Relaxed structures from a DFT study of the reaction O-H* + Sn(NMe2)4 → O-Sn(NMe2)3* + HNMe2 (first ligand exchange) on hydroxylated wurtzite ZnO(0001), with 5.6 bridging OH per nm²

They can include metastable forms and reference structures, such as a clean host or a free molecule. Learned potentials proposed many of the starting structures, and made any amorphous part.

A slab (C8H36N4O54SnZn48), relaxed in r2SCAN+rVV10 with the first 54 atoms held:
151
Lattice="11.174 0 0 -5.587 9.677 0 0 0 30" pbc="T T F"
H 0.863 1.576 6
H 6.45 1.576 6
H 0.863 4.802 6
H 6.45 4.801 6
H 0.863 8.027 6
H 6.45 8.027 6
O 0.86 1.577 6.964
O 6.447 1.577 6.964
O 3.672 3.197 6.997
O 9.259 3.197 6.997
O 0.86 4.803 6.964
O 6.447 4.803 6.964
O -1.915 6.423 6.997
O 3.672 6.423 6.997
O 0.86 8.028 6.964
O 6.447 8.029 6.964
O -1.915 9.648 6.997
O 3.672 9.649 6.997
Zn 4.475 1.585 7.592
Zn 10.062 1.585 7.592
Zn 1.898 3.19 7.625
Zn 7.486 3.19 7.625
Zn -1.112 4.81 7.592
Zn 4.475 4.81 7.592
Zn -3.689 6.416 7.625
Zn 1.899 6.416 7.625
Zn -1.112 8.036 7.592
Zn 4.475 8.036 7.592
Zn -3.689 9.642 7.625
Zn 1.898 9.642 7.625
O 4.606 1.587 9.586
O 10.193 1.587 9.586
O 1.751 3.179 9.559
O 7.339 3.179 9.559
O -0.981 4.812 9.586
O 4.606 4.812 9.586
O 1.752 6.405 9.559
O 7.339 6.405 9.559
O -0.981 8.038 9.586
O 4.606 8.038 9.586
O -3.836 9.63 9.559
O 1.751 9.63 9.559
Zn 3.638 3.2 10.166
Zn 9.225 3.2 10.166
Zn -1.949 6.425 10.166
Zn 3.638 6.425 10.166
Zn -1.949 9.651 10.166
Zn 3.638 9.651 10.166
Zn 0.864 1.565 10.272
Zn 6.451 1.565 10.272
Zn 0.864 4.791 10.272
Zn 6.451 4.79 10.272
Zn 0.864 8.016 10.272
Zn 6.451 8.016 10.272
O 3.616 3.166 12.123
O 9.191 3.225 12.14
O -1.968 6.446 12.129
O 3.586 6.393 12.144
O -1.998 9.608 12.125
O 3.573 9.65 12.14
O 0.862 1.567 12.214
O 6.493 1.594 12.239
O 0.894 4.78 12.242
O 6.455 4.808 12.228
O 0.909 8.024 12.239
O 6.415 8.051 12.201
Zn 4.564 1.54 12.678
Zn 10.131 1.585 12.7
Zn -1.02 4.836 12.716
Zn 4.544 4.784 12.723
Zn 4.523 8.028 12.72
Zn 7.368 6.461 12.841
Zn -0.994 8.042 12.761
Zn 1.811 3.144 12.903
Zn 7.388 3.219 12.927
Zn -3.815 9.632 12.919
Zn 1.782 6.404 12.962
Zn 1.775 9.644 12.972
O 4.578 1.447 14.592
O 10.069 1.621 14.63
O 4.531 4.71 14.674
O -1.01 4.904 14.666
O -0.92 8.038 14.697
O 4.43 8.004 14.651
O 7.346 6.534 14.789
O 1.871 3.058 14.894
O -3.843 9.618 14.877
O 7.341 0.027 15.004
O 7.41 3.32 14.971
O 1.777 6.318 14.985
Zn -1.936 6.486 15.318
Zn 6.337 1.688 15.426
Zn 3.767 3.048 15.364
Zn -1.832 3.269 15.353
Zn 0.799 4.636 15.388
Zn 6.347 4.962 15.386
Zn 3.712 6.35 15.362
Zn -1.96 9.575 15.364
Zn 3.685 9.666 15.357
Zn 0.672 1.523 15.557
Zn 6.23 8.06 15.577
Zn 0.778 8.012 15.652
O -0.197 3.257 16.652
O 5.377 6.338 16.665
O 5.276 9.656 16.656
O 5.128 2.59 16.826
O -1.965 6.769 17.23
O -1.418 9.661 17.23
H 4.524 0.872 17.413
H -2.875 7.058 17.443
H 5.393 3.141 17.568
H -0.264 3.345 17.608
H 5.388 6.366 17.628
H 2.685 8.956 17.571
H 5.278 9.646 17.619
H 0.941 5.771 17.695
H 2.529 6.573 17.666
N 0.849 7.884 17.666
H 6.833 0.274 17.92
C 1.501 6.633 18.067
C 1.72 8.984 18.106
H 1.994 0.668 18.495
H -0.937 5.102 18.507
Sn -1.212 8.15 18.732
N -3.374 8.298 18.897
H 1.557 6.539 19.157
H 1.949 8.92 19.173
C -3.898 9.602 19.236
H 3.938 1.517 19.301
H -5.003 9.577 19.271
C -0.934 5.164 19.596
H -3.569 6.309 19.556
H 6.098 7.26 19.571
H 5.633 1.882 19.687
C -3.987 7.3 19.753
H -1.836 4.628 19.95
C 4.74 1.305 20.008
H -0.067 4.597 19.984
N -0.925 6.535 20.025
N -0.58 9.573 20.112
H 2.003 0.281 20.233
H -3.867 7.499 20.831
H 6.924 0.269 20.934
H 4.436 1.727 20.98
H 0.752 8.278 21.089
C 0.439 9.322 21.099
C -1.236 6.646 21.43
H -2.127 6.052 21.695
H -1.436 7.681 21.708
H -0.413 6.28 22.067
H 0.087 9.554 22.118

A slab (C8H36N4O54SnZn48), relaxed in r2SCAN+rVV10 with the first 54 atoms held:
151
Lattice="11.174 0 0 -5.587 9.677 0 0 0 30" pbc="T T F"
H 0.863 1.576 6
H 6.45 1.576 6
H 0.863 4.802 6
H 6.45 4.801 6
H 0.863 8.027 6
H 6.45 8.027 6
O 0.86 1.577 6.964
O 6.447 1.577 6.964
O 3.672 3.197 6.997
O 9.259 3.197 6.997
O 0.86 4.803 6.964
O 6.447 4.803 6.964
O -1.915 6.423 6.997
O 3.672 6.423 6.997
O 0.86 8.028 6.964
O 6.447 8.029 6.964
O -1.915 9.648 6.997
O 3.672 9.649 6.997
Zn 4.475 1.585 7.592
Zn 10.062 1.585 7.592
Zn 1.898 3.19 7.625
Zn 7.486 3.19 7.625
Zn -1.112 4.81 7.592
Zn 4.475 4.81 7.592
Zn -3.689 6.416 7.625
Zn 1.899 6.416 7.625
Zn -1.112 8.036 7.592
Zn 4.475 8.036 7.592
Zn -3.689 9.642 7.625
Zn 1.898 9.642 7.625
O 4.606 1.587 9.586
O 10.193 1.587 9.586
O 1.751 3.179 9.559
O 7.339 3.179 9.559
O -0.981 4.812 9.586
O 4.606 4.812 9.586
O 1.752 6.405 9.559
O 7.339 6.405 9.559
O -0.981 8.038 9.586
O 4.606 8.038 9.586
O -3.836 9.63 9.559
O 1.751 9.63 9.559
Zn 3.638 3.2 10.166
Zn 9.225 3.2 10.166
Zn -1.949 6.425 10.166
Zn 3.638 6.425 10.166
Zn -1.949 9.651 10.166
Zn 3.638 9.651 10.166
Zn 0.864 1.565 10.272
Zn 6.451 1.565 10.272
Zn 0.864 4.791 10.272
Zn 6.451 4.79 10.272
Zn 0.864 8.016 10.272
Zn 6.451 8.016 10.272
O 3.603 3.163 12.124
O 9.174 3.213 12.129
O 3.583 6.393 12.146
O -1.965 6.451 12.13
O -1.997 9.599 12.127
O 3.583 9.642 12.135
O 0.871 1.575 12.216
O 6.475 1.602 12.234
O 0.896 4.785 12.238
O 6.461 4.825 12.234
O 0.909 8.023 12.235
O 6.427 8.041 12.212
Zn 4.55 1.538 12.683
Zn 10.135 1.586 12.68
Zn -1.023 4.824 12.684
Zn 4.545 4.779 12.711
Zn 4.53 8.02 12.72
Zn -0.987 8.04 12.777
Zn 1.803 3.158 12.929
Zn 7.374 3.221 12.926
Zn 7.387 6.461 12.878
Zn -3.813 9.637 12.918
Zn 1.774 9.653 12.941
Zn 1.777 6.406 12.968
O 4.54 1.431 14.599
O 10.077 1.622 14.605
O -1.04 4.851 14.615
O 4.534 4.684 14.653
O -0.889 8.033 14.716
O 4.452 7.99 14.659
O 7.353 0.065 14.941
O 1.84 3.1 14.928
O -3.764 6.528 14.855
O -3.848 9.635 14.882
O 7.376 3.31 14.973
O 1.774 6.334 14.997
Zn -1.868 3.243 15.33
Zn -1.881 6.47 15.339
Zn 3.688 9.667 15.32
Zn 6.303 1.681 15.424
Zn 3.745 3.044 15.379
Zn 0.738 4.69 15.427
Zn 6.342 4.957 15.401
Zn 3.704 6.322 15.353
Zn -1.961 9.553 15.37
Zn 0.661 1.552 15.543
Zn 6.234 8.066 15.566
Zn 0.836 8.051 15.67
O 5.318 6.252 16.649
O 10.831 0.032 16.663
O -0.28 3.292 16.678
O 5.064 2.522 16.851
O -0.842 6.408 17.039
O -1.394 9.392 17.243
H -3.902 8.032 17.331
H 8.233 0.146 17.432
H 4.48 0.594 17.535
H -0.994 5.559 17.47
H 10.737 0.027 17.62
H 5.346 3.117 17.553
H -0.31 3.272 17.64
H 5.338 6.254 17.61
H 3.239 7.599 17.609
H 2.027 6.302 17.655
N 1.228 8.258 17.658
H 6.578 0.684 17.821
H 7.844 5.662 17.964
C 2.268 7.296 18.035
C 1.736 9.588 18.011
C -3.814 8.226 18.438
H -3.624 9.294 18.531
H 0.807 5.045 18.601
Sn -0.762 7.892 18.692
H 6.364 8.002 18.858
C -3.152 6.043 19.001
N -2.8 7.436 19.039
H 2.387 7.22 19.123
H 2.008 9.653 19.068
H -2.368 5.43 19.448
H 3.351 0.843 19.461
C 0.399 5.073 19.612
H 7.093 5.853 19.563
H -0.398 4.295 19.673
N -0.071 6.38 19.966
N -0.506 9.468 20.019
C 4.021 0.722 20.314
H 1.196 4.725 20.29
H 4.432 1.718 20.546
H 1.16 8.588 20.938
C 0.453 9.405 21.093
H 3.405 0.423 21.181
H 6.611 0.669 21.177
C -0.635 6.373 21.299
H -1.386 5.573 21.433
H -1.132 7.319 21.515
H 0.14 6.212 22.065
H -0.02 9.238 22.076

A slab (C8H36N4O54SnZn48), relaxed in r2SCAN+rVV10 with the first 54 atoms held:
151
Lattice="11.174 0 0 -5.587 9.677 0 0 0 30" pbc="T T F"
H 0.863 1.576 6
H 6.45 1.576 6
H 0.863 4.802 6
H 6.45 4.801 6
H 0.863 8.027 6
H 6.45 8.027 6
O 0.86 1.577 6.964
O 6.447 1.577 6.964
O 3.672 3.197 6.997
O 9.259 3.197 6.997
O 0.86 4.803 6.964
O 6.447 4.803 6.964
O -1.915 6.423 6.997
O 3.672 6.423 6.997
O 0.86 8.028 6.964
O 6.447 8.029 6.964
O -1.915 9.648 6.997
O 3.672 9.649 6.997
Zn 4.475 1.585 7.592
Zn 10.062 1.585 7.592
Zn 1.898 3.19 7.625
Zn 7.486 3.19 7.625
Zn -1.112 4.81 7.592
Zn 4.475 4.81 7.592
Zn -3.689 6.416 7.625
Zn 1.899 6.416 7.625
Zn -1.112 8.036 7.592
Zn 4.475 8.036 7.592
Zn -3.689 9.642 7.625
Zn 1.898 9.642 7.625
O 4.606 1.587 9.586
O 10.193 1.587 9.586
O 1.751 3.179 9.559
O 7.339 3.179 9.559
O -0.981 4.812 9.586
O 4.606 4.812 9.586
O 1.752 6.405 9.559
O 7.339 6.405 9.559
O -0.981 8.038 9.586
O 4.606 8.038 9.586
O -3.836 9.63 9.559
O 1.751 9.63 9.559
Zn 3.638 3.2 10.166
Zn 9.225 3.2 10.166
Zn -1.949 6.425 10.166
Zn 3.638 6.425 10.166
Zn -1.949 9.651 10.166
Zn 3.638 9.651 10.166
Zn 0.864 1.565 10.272
Zn 6.451 1.565 10.272
Zn 0.864 4.791 10.272
Zn 6.451 4.79 10.272
Zn 0.864 8.016 10.272
Zn 6.451 8.016 10.272
O 9.201 0.004 12.127
O 3.587 3.185 12.126
O 9.18 3.227 12.139
O -1.991 6.384 12.142
O 3.569 6.429 12.134
O -1.972 9.613 12.126
O 0.884 1.545 12.233
O 6.466 1.59 12.216
O 0.888 4.806 12.239
O 6.439 4.804 12.217
O 0.893 8.046 12.242
O 6.463 7.998 12.216
Zn 4.557 1.571 12.679
Zn 10.143 1.624 12.715
Zn 4.538 4.811 12.7
Zn -1.027 7.991 12.706
Zn 4.551 8.042 12.678
Zn -1.01 4.803 12.792
Zn 7.395 0.001 12.908
Zn 1.778 3.177 12.918
Zn 7.36 3.208 12.934
Zn 7.367 6.391 12.945
Zn -3.784 9.592 12.893
Zn 1.771 6.421 12.96
O 4.516 1.532 14.606
O 4.443 4.816 14.627
O -1.02 7.927 14.644
O 4.505 8.089 14.599
O 10.156 1.705 14.658
O -0.934 4.794 14.739
O 7.445 0.074 14.908
O 1.773 3.092 14.91
O 7.322 3.226 14.903
O 7.35 6.373 14.923
O -3.732 9.512 14.891
O 1.747 6.486 15
Zn 9.35 0.054 15.326
Zn 3.696 3.155 15.308
Zn 3.682 6.472 15.325
Zn -1.832 9.569 15.303
Zn 0.784 1.426 15.368
Zn 9.217 3.256 15.401
Zn -1.935 6.352 15.397
Zn 0.767 8.167 15.401
Zn 6.261 1.624 15.551
Zn 0.814 4.772 15.621
Zn 6.209 4.809 15.588
Zn 6.252 7.981 15.558
O 10.955 0.048 16.646
O 5.249 3.152 16.677
O 5.223 6.495 16.652
O -0.231 9.556 16.656
O -1.142 6.339 17.209
H 2.387 2.828 17.319
O -1.656 3.408 17.339
H 10.867 0.188 17.595
H 0.676 2.404 17.638
H 5.149 3.168 17.634
N 1.075 4.476 17.604
H 3.125 5.021 17.599
H 5.148 6.516 17.609
H -1.146 7.213 17.613
H -0.284 9.529 17.617
H 1.992 6.379 17.729
H 8.677 3.227 17.774
H 7.016 4.821 17.765
C 1.483 3.097 17.89
C 2.172 5.35 18.045
H -3.44 6.428 17.989
C 7.367 5.558 18.535
H 0.752 7.704 18.59
Sn -0.821 4.859 18.811
H 1.717 2.952 18.948
H 2.286 5.347 19.135
H 6.458 5.855 19.086
H 9.638 1.869 19.303
N -2.833 5.029 19.428
H -0.714 8.337 19.391
C 0.207 7.72 19.537
H 7.363 3.129 19.653
H 0.092 1.324 19.756
N -0.062 6.397 20.025
C -0.75 1.989 20.051
N -0.344 3.358 20.18
C 7.762 3.989 20.242
H 0.82 8.285 20.255
H 6.91 4.379 20.819
H 8.498 3.592 20.94
H 10.043 1.585 21.004
H 1.552 2.831 20.988
C 0.69 3.503 21.172
H 1.065 4.527 21.198
C -0.746 6.488 21.305
H -1.676 7.078 21.251
H -1.016 5.498 21.671
H -0.093 6.962 22.052
H 0.322 3.25 22.181

A slab (C8H36N4O54SnZn48), relaxed in r2SCAN+rVV10 with the first 54 atoms held:
151
Lattice="11.174 0 0 -5.587 9.677 0 0 0 30" pbc="T T F"
H 0.863 1.576 6
H 6.45 1.576 6
H 0.863 4.802 6
H 6.45 4.802 6
H 0.863 8.027 6
H 6.45 8.027 6
O 0.86 1.577 6.964
O 6.447 1.577 6.964
O 3.672 3.197 6.997
O 9.259 3.197 6.997
O 0.86 4.803 6.964
O 6.447 4.803 6.964
O -1.915 6.423 6.997
O 3.672 6.423 6.997
O 0.86 8.028 6.964
O 6.447 8.029 6.964
O -1.915 9.648 6.997
O 3.672 9.648 6.997
Zn 4.475 1.585 7.592
Zn 10.062 1.585 7.592
Zn 1.898 3.19 7.626
Zn 7.486 3.19 7.626
Zn -1.112 4.81 7.592
Zn 4.475 4.81 7.592
Zn -3.688 6.416 7.626
Zn 1.898 6.416 7.626
Zn -1.112 8.036 7.592
Zn 4.475 8.036 7.592
Zn -3.688 9.642 7.626
Zn 1.898 9.642 7.626
O 4.606 1.587 9.586
O 10.193 1.587 9.586
O 1.752 3.179 9.559
O 7.339 3.179 9.559
O -0.981 4.812 9.586
O 4.606 4.812 9.586
O 1.752 6.405 9.559
O 7.339 6.405 9.559
O -0.981 8.038 9.586
O 4.606 8.038 9.586
O -3.836 9.63 9.559
O 1.752 9.63 9.559
Zn 3.638 3.2 10.166
Zn 9.225 3.2 10.166
Zn -1.949 6.425 10.166
Zn 3.638 6.425 10.166
Zn -1.949 9.651 10.166
Zn 3.638 9.651 10.166
Zn 0.864 1.565 10.272
Zn 6.451 1.565 10.272
Zn 0.864 4.791 10.272
Zn 6.451 4.79 10.272
Zn 0.864 8.016 10.272
Zn 6.451 8.016 10.272
O 3.596 3.188 12.119
O 9.169 3.209 12.128
O -1.997 6.45 12.125
O 3.57 6.425 12.142
O -1.98 9.622 12.132
O 3.574 9.668 12.141
O 0.876 1.548 12.227
O 6.495 1.576 12.231
O 0.89 4.787 12.238
O 6.46 4.777 12.22
O 0.907 8.038 12.232
O 6.44 8.029 12.216
Zn 4.578 1.573 12.657
Zn 10.134 1.6 12.699
Zn -1.041 4.824 12.665
Zn 4.55 4.81 12.681
Zn -0.991 8.03 12.742
Zn 4.532 8.05 12.691
Zn 1.795 3.152 12.902
Zn 7.348 6.408 12.887
Zn -3.789 9.612 12.926
Zn 7.375 3.187 12.981
Zn 1.757 6.422 12.971
Zn 1.776 9.645 13.003
O 4.558 1.584 14.57
O 10.136 1.67 14.636
O 4.504 4.816 14.613
O -1.049 4.887 14.59
O 4.485 8.081 14.631
O -0.926 8.004 14.678
O 1.821 3.082 14.92
O 7.32 6.418 14.854
O -3.752 9.573 14.919
O 7.389 0.006 15.021
O 7.404 3.224 14.986
O 1.74 6.364 14.991
Zn -1.967 6.486 15.239
Zn 9.303 0.051 15.338
Zn 3.735 3.171 15.302
Zn 3.693 6.438 15.26
Zn -1.835 9.634 15.301
Zn -1.856 3.282 15.372
Zn 0.736 4.686 15.371
Zn 0.727 1.502 15.497
Zn 6.26 8.015 15.538
Zn 6.25 1.612 15.604
Zn 6.259 4.826 15.564
Zn 0.743 8.079 15.784
O 5.172 0.062 16.715
O 10.907 0.072 16.679
O 5.274 3.211 16.692
O -0.317 3.504 16.743
O 5.361 6.455 16.674
O -1.36 6.348 17.148
H -1.146 5.402 17.19
H 3.037 6.411 17.402
H 10.83 0.191 17.629
H 5.146 3.125 17.64
H 1.597 5.397 17.642
H 5.3 6.479 17.633
H -0.782 9.491 17.586
H -0.39 3.759 17.684
H -3.208 7.616 17.7
H 2.922 8.772 17.756
H -3.383 9.383 17.765
N 1.259 7.481 17.864
C 2.118 6.294 17.988
H 1.404 9.552 18.236
C -3.141 8.485 18.357
C 2.007 8.653 18.356
H -2.812 4.998 18.758
N -1.819 8.592 18.937
H 2.44 6.115 19.023
Sn -0.509 7.002 18.997
H -3.928 8.393 19.127
H 3.685 0.982 19.287
N -0.787 4.916 19.341
H 2.309 8.565 19.404
H 8.871 3.453 19.458
C -2.188 4.545 19.533
C 3.855 0.045 19.843
H 4.839 0.087 20.309
H 1.078 4.58 20.256
H -0.07 3.242 20.376
C 0.024 4.336 20.399
H -2.587 4.843 20.516
H 3.099 0.007 20.643
H 2.252 7.122 20.796
N 0.18 7.506 20.917
H -0.264 4.665 21.409
C 1.449 7.194 21.528
H -1.85 7.627 21.471
C -0.864 7.486 21.921
H 1.436 6.245 22.094
H 1.737 7.981 22.245
H -0.891 6.542 22.492
H -0.723 8.295 22.656

A slab (H12O54Zn48), relaxed in r2SCAN+rVV10 with the first 54 atoms held:
114
Lattice="11.174 0 0 -5.587 9.677 0 0 0 30" pbc="T T F"
H 0.863 1.576 6
H 6.45 1.576 6
H 0.863 4.802 6
H 6.45 4.802 6
H 0.863 8.027 6
H 6.45 8.027 6
O 0.86 1.577 6.964
O 6.447 1.577 6.964
O 3.672 3.197 6.997
O 9.259 3.197 6.997
O 0.86 4.803 6.964
O 6.447 4.803 6.964
O -1.915 6.423 6.997
O 3.672 6.423 6.997
O 0.86 8.028 6.964
O 6.447 8.029 6.964
O -1.915 9.648 6.997
O 3.672 9.648 6.997
Zn 4.475 1.585 7.592
Zn 10.062 1.585 7.592
Zn 1.898 3.19 7.626
Zn 7.486 3.19 7.626
Zn -1.112 4.81 7.592
Zn 4.475 4.81 7.592
Zn -3.688 6.416 7.626
Zn 1.898 6.416 7.626
Zn -1.112 8.036 7.592
Zn 4.475 8.036 7.592
Zn -3.688 9.642 7.626
Zn 1.898 9.642 7.626
O 4.606 1.587 9.586
O 10.193 1.587 9.586
O 1.752 3.179 9.559
O 7.339 3.179 9.559
O -0.981 4.812 9.586
O 4.606 4.812 9.586
O 1.752 6.405 9.559
O 7.339 6.405 9.559
O -0.981 8.038 9.586
O 4.606 8.038 9.586
O -3.836 9.63 9.559
O 1.752 9.63 9.559
Zn 3.638 3.2 10.166
Zn 9.225 3.2 10.166
Zn -1.949 6.425 10.166
Zn 3.638 6.425 10.166
Zn -1.949 9.651 10.166
Zn 3.638 9.651 10.166
Zn 0.864 1.565 10.272
Zn 6.451 1.565 10.272
Zn 0.864 4.791 10.272
Zn 6.451 4.79 10.272
Zn 0.864 8.016 10.272
Zn 6.451 8.016 10.272
O 3.601 3.177 12.118
O 9.217 3.22 12.117
O 3.609 6.377 12.138
O -1.993 6.462 12.146
O 3.573 9.636 12.144
O -2.008 9.658 12.119
O 0.866 1.581 12.211
O 6.508 1.575 12.228
O 0.893 4.783 12.218
O 6.449 4.825 12.229
O 6.448 7.996 12.215
O 0.868 8.024 12.267
Zn 4.574 1.581 12.686
Zn 10.139 1.581 12.691
Zn -1.015 4.846 12.684
Zn 4.546 8.014 12.692
Zn 4.552 4.757 12.782
Zn -1.055 8.078 12.761
Zn 1.809 3.168 12.944
Zn 7.4 3.229 12.869
Zn 1.8 6.384 12.904
Zn -3.836 9.627 12.883
Zn 7.372 6.415 12.972
Zn 1.777 9.638 12.971
O 4.677 1.52 14.591
O 10.079 1.59 14.621
O -1.009 4.928 14.614
O 4.46 7.99 14.622
O 4.501 4.646 14.72
O -1.089 8.206 14.721
O 7.494 3.299 14.836
O -3.924 9.593 14.834
O 1.805 3.137 14.908
O 1.818 6.346 14.917
O 7.4 6.426 14.977
O 1.752 9.627 15.074
Zn -1.802 3.276 15.285
Zn 3.736 6.323 15.312
Zn 3.72 9.637 15.34
Zn 3.54 0.112 15.358
Zn 6.431 1.73 15.378
Zn -1.861 6.511 15.36
Zn 0.73 7.923 15.413
Zn 0.69 1.559 15.516
Zn 3.725 2.977 15.546
Zn 0.744 4.737 15.498
Zn 6.227 8.012 15.549
Zn 6.291 4.798 15.607
O 5.668 3.109 16.714
O -0.268 3.276 16.672
O 5.295 6.403 16.7
O -0.271 6.622 16.716
O 5.285 9.649 16.7
O 3.329 1.387 16.884
H 2.55 1.307 17.441
H 5.451 2.922 17.631
H -0.42 3.382 17.615
H 5.139 9.648 17.65
H 5.179 6.386 17.654
H -0.381 6.787 17.656

A slab (C6H29N3O54SnZn48), relaxed in r2SCAN+rVV10 with the first 54 atoms held:
141
Lattice="11.174 0 0 -5.587 9.677 0 0 0 30" pbc="T T F"
H 0.863 1.576 6
H 6.45 1.576 6
H 0.863 4.802 6
H 6.45 4.801 6
H 0.863 8.027 6
H 6.45 8.027 6
O 0.86 1.577 6.964
O 6.447 1.577 6.964
O 3.672 3.197 6.997
O 9.259 3.197 6.997
O 0.86 4.803 6.964
O 6.447 4.803 6.964
O -1.915 6.423 6.997
O 3.672 6.423 6.997
O 0.86 8.028 6.964
O 6.447 8.029 6.964
O -1.915 9.648 6.997
O 3.672 9.649 6.997
Zn 4.475 1.585 7.592
Zn 10.062 1.585 7.592
Zn 1.898 3.19 7.625
Zn 7.486 3.19 7.625
Zn -1.112 4.81 7.592
Zn 4.475 4.81 7.592
Zn -3.689 6.416 7.625
Zn 1.899 6.416 7.625
Zn -1.112 8.036 7.592
Zn 4.475 8.036 7.592
Zn -3.689 9.642 7.625
Zn 1.898 9.642 7.625
O 4.606 1.587 9.586
O 10.193 1.587 9.586
O 1.751 3.179 9.559
O 7.339 3.179 9.559
O -0.981 4.812 9.586
O 4.606 4.812 9.586
O 1.752 6.405 9.559
O 7.339 6.405 9.559
O -0.981 8.038 9.586
O 4.606 8.038 9.586
O -3.836 9.63 9.559
O 1.751 9.63 9.559
Zn 3.638 3.2 10.166
Zn 9.225 3.2 10.166
Zn -1.949 6.425 10.166
Zn 3.638 6.425 10.166
Zn -1.949 9.651 10.166
Zn 3.638 9.651 10.166
Zn 0.864 1.565 10.272
Zn 6.451 1.565 10.272
Zn 0.864 4.791 10.272
Zn 6.451 4.79 10.272
Zn 0.864 8.016 10.272
Zn 6.451 8.016 10.272
O 3.601 3.198 12.143
O 9.182 3.226 12.15
O -2.019 6.373 12.131
O 3.583 6.398 12.145
O -1.978 9.623 12.104
O 3.598 9.67 12.127
O 0.903 1.55 12.233
O 6.466 1.599 12.225
O 6.436 4.821 12.207
O 6.459 8.003 12.215
O 0.912 8.051 12.223
O 0.874 4.802 12.255
Zn -1.027 7.991 12.627
Zn 4.548 1.563 12.682
Zn 10.154 1.606 12.665
Zn 4.547 8.03 12.665
Zn -1.027 4.823 12.805
Zn 4.566 4.804 12.792
Zn 7.38 0.001 12.925
Zn 1.793 3.178 12.922
Zn 7.342 3.242 12.921
Zn 1.776 6.431 12.945
Zn -3.77 9.583 12.899
Zn 7.345 6.392 12.981
O -1.001 7.916 14.522
O 4.515 1.472 14.608
O 10.188 1.65 14.61
O 4.476 8.076 14.585
O 4.554 4.78 14.726
O -0.986 4.803 14.778
O 1.8 3.093 14.948
O 7.326 3.281 14.898
O 7.311 6.408 14.948
O -3.711 9.508 14.886
O 7.407 0.095 14.95
O 1.754 6.489 14.98
Zn 9.215 3.192 15.238
Zn 9.331 0.034 15.306
Zn 0.811 1.407 15.34
Zn 3.747 3.129 15.316
Zn 3.69 6.424 15.307
Zn 6.285 1.687 15.427
Zn -1.964 6.467 15.388
Zn 0.715 8.152 15.443
Zn -1.806 9.504 15.358
Zn 0.838 4.785 15.523
Zn 6.226 7.986 15.536
Zn 6.356 4.855 15.953
O 10.957 0.034 16.628
O 5.257 2.984 16.71
O 5.115 6.519 16.707
O -0.391 9.233 16.786
O -1.304 6.671 17.194
O -1.677 3.007 17.271
H -0.737 8.489 17.316
N 0.72 4.586 17.543
H 10.872 0.148 17.579
H 0.658 2.477 17.643
H 5.084 2.667 17.601
H 8.65 2.677 17.593
H 4.952 6.709 17.632
H 2.292 3.178 17.782
H 2.56 5.585 17.896
H 1.116 6.634 17.853
C 1.233 3.311 18.05
Sn -1.426 4.933 18.046
N 7.514 5.008 18.004
H -3.672 7.129 17.976
C 1.498 5.663 18.174
H 7.113 2.986 18.555
C 7.258 6.309 18.649
C 6.981 4.004 18.933
H 6.209 6.383 18.962
H 1.162 3.266 19.146
H 5.901 4.149 19.068
H 1.435 5.606 19.269
H -3.322 6.43 19.567
H 7.449 4.07 19.925
H -1.318 2.737 20.136
N -1.151 4.824 20.057
H -0.9 6.894 20.249
C -1.178 3.593 20.801
C -0.944 5.995 20.87
H -0.237 3.43 21.353
H 0.002 5.936 21.435
H -1.992 3.569 21.546
H -1.75 6.14 21.609
